Relaxed crystal structures

LaTiTaO6 (Pna21), relaxed in r2SCAN:
{"group": "Pna2_1", "cell": {"a": 10.973, "b": 5.459, "c": 7.557}, "sites": [["La", "4a", 0.4588, 0.0427, 0.25], ["Ti", "4a", 0.3577, 0.5352, 0.5061], ["Ta", "4a", 0.3545, 0.5376, 0.9949], ["O", "4a", 0.2913, 0.8663, 0.4455], ["O", "4a", 0.2867, 0.8695, 0.0524], ["O", "4a", 0.4751, 0.2751, 0.5342], ["O", "4a", 0.4722, 0.2705, -0.0364], ["O", "4a", 0.6248, 0.3527, 0.2473], ["O", "4a", 0.3561, 0.4599, 0.2502]]}

MgTi2O2(AsO4)2 (P21/c), relaxed in r2SCAN:
{"group": "P2_1/c", "cell": {"a": 7.656, "b": 7.609, "c": 7.462, "beta": 120.25}, "sites": [["Mg", "2a", 0, 0, 0], ["Ti", "4e", 0.7419, 0.225, 0.532], ["As", "4e", 0.2475, 0.1244, 0.7511], ["O", "4e", 0.7782, 0.1691, 0.7729], ["O", "4e", 0.7766, 0.0048, 0.0787], ["O", "4e", 0.4579, 0.2449, 0.8714], ["O", "4e", 0.2448, 0.0054, 0.5605], ["O", "4e", 0.0536, 0.234, 0.1505]]}

ScTiO2(AsO4) (Pna21), relaxed in r2SCAN:
{"group": "Pna2_1", "cell": {"a": 9.553, "b": 5, "c": 9.159}, "sites": [["Sc", "4a", 0.1389, 0.8905, 0.418], ["Ti", "4a", 0.1569, 0.8807, 0.0602], ["As", "4a", 0.9434, 0.3989, 0.2417], ["O", "4a", 0.0217, 0.7014, 0.2394], ["O", "4a", 0.7661, 0.4566, 0.2387], ["O", "4a", 0.9947, 0.2103, 0.0977], ["O", "4a", 0.9861, 0.228, 0.397], ["O", "4a", 0.2451, 0.5822, 0.0597], ["O", "4a", 0.2484, 0.5658, 0.4347]]}

CaTi2O2(AsO4)2 (Fdd2), relaxed in r2SCAN:
{"group": "Fdd2", "cell": {"a": 11.848, "b": 16.856, "c": 7.4}, "sites": [["Ca", "8a", 0, 0, 0.645], ["Ti", "16b", 0.114, 0.1196, 0.2574], ["As", "16b", 1.0006, 0.2894, 0.1429], ["O", "16b", 0.2487, 0.1638, 0.3942], ["O", "16b", 0.114, 0.2293, 1.126], ["O", "16b", 0.884, 0.2323, 0.1592], ["O", "16b", 1.007, 0.1482, 0.4665], ["O", "16b", 0.9878, 0.153, 0.828]]}

BeTi2O2(AsO4)2 (Fdd2), relaxed in r2SCAN:
{"group": "Fdd2", "cell": {"a": 11.479, "b": 17.225, "c": 7.339}, "sites": [["Be", "8a", 0, 0, 0.01], ["Ti", "16b", 0.1188, 0.1146, 0.283], ["As", "16b", 0.0093, 0.2909, 0.1488], ["O", "16b", 0.2527, 0.1714, 0.3816], ["O", "16b", 0.1289, 0.2325, 0.1483], ["O", "16b", 0.8952, 0.2279, 0.1528], ["O", "16b", 0.0083, 0.1556, 0.4592], ["O", "16b", 0.9895, 0.1564, 0.839]]}

Ti2Si3O10 (Fdd2), relaxed in r2SCAN:
{"group": "Fdd2", "cell": {"a": 11.511, "b": 18.035, "c": 7.012}, "sites": [["Si", "8a", 0, 0, 0.01], ["Ti", "16b", 0.1241, 0.0992, 0.3241], ["Si", "16b", 0.0123, 0.3003, 0.1627], ["O", "16b", 0.2434, 0.1778, 0.4043], ["O", "16b", 0.1331, 0.2523, 0.134], ["O", "16b", 0.9103, 0.2365, 0.1815], ["O", "16b", 0.0188, 0.1475, 0.4842], ["O", "16b", 0.9721, 0.1553, 0.8598]]}

Th3Ti2SiO12 (C2/c), relaxed in r2SCAN:
{"group": "C2/c", "cell": {"a": 7.359, "b": 11.478, "c": 11.541, "beta": 109.34}, "sites": [["Th", "4e", 0, 0.8737, 0.25], ["Th", "8f", 0.3354, 0.8744, 0.9177], ["Si", "4e", 0, 0.3769, 0.25], ["Ti", "8f", 0.3324, 0.3798, 0.9157], ["O", "8f", 0.1748, 0.454, 0.2252], ["O", "8f", 0.8935, 0.2996, 0.124], ["O", "8f", 0.5269, 0.4594, 0.8822], ["O", "8f", 0.1429, 0.4526, 0.9594], ["O", "8f", 0.2068, 0.2957, 0.7793], ["O", "8f", 0.459, 0.2947, 0.0528]]}

ThHfTi2O8 (I-4), relaxed in r2SCAN:
{"group": "I-4", "cell": {"a": 5.094, "c": 10.922}, "sites": [["Ti", "2a", 0, 0, 0], ["Th", "2b", 0, 0, 0.5], ["Ti", "2c", 0, 0.5, 0.25], ["Hf", "2d", 0, 0.5, 0.75], ["O", "8g", 0.2622, 0.1568, 0.0901], ["O", "8g", 0.7377, 0.3139, 0.1722]]}
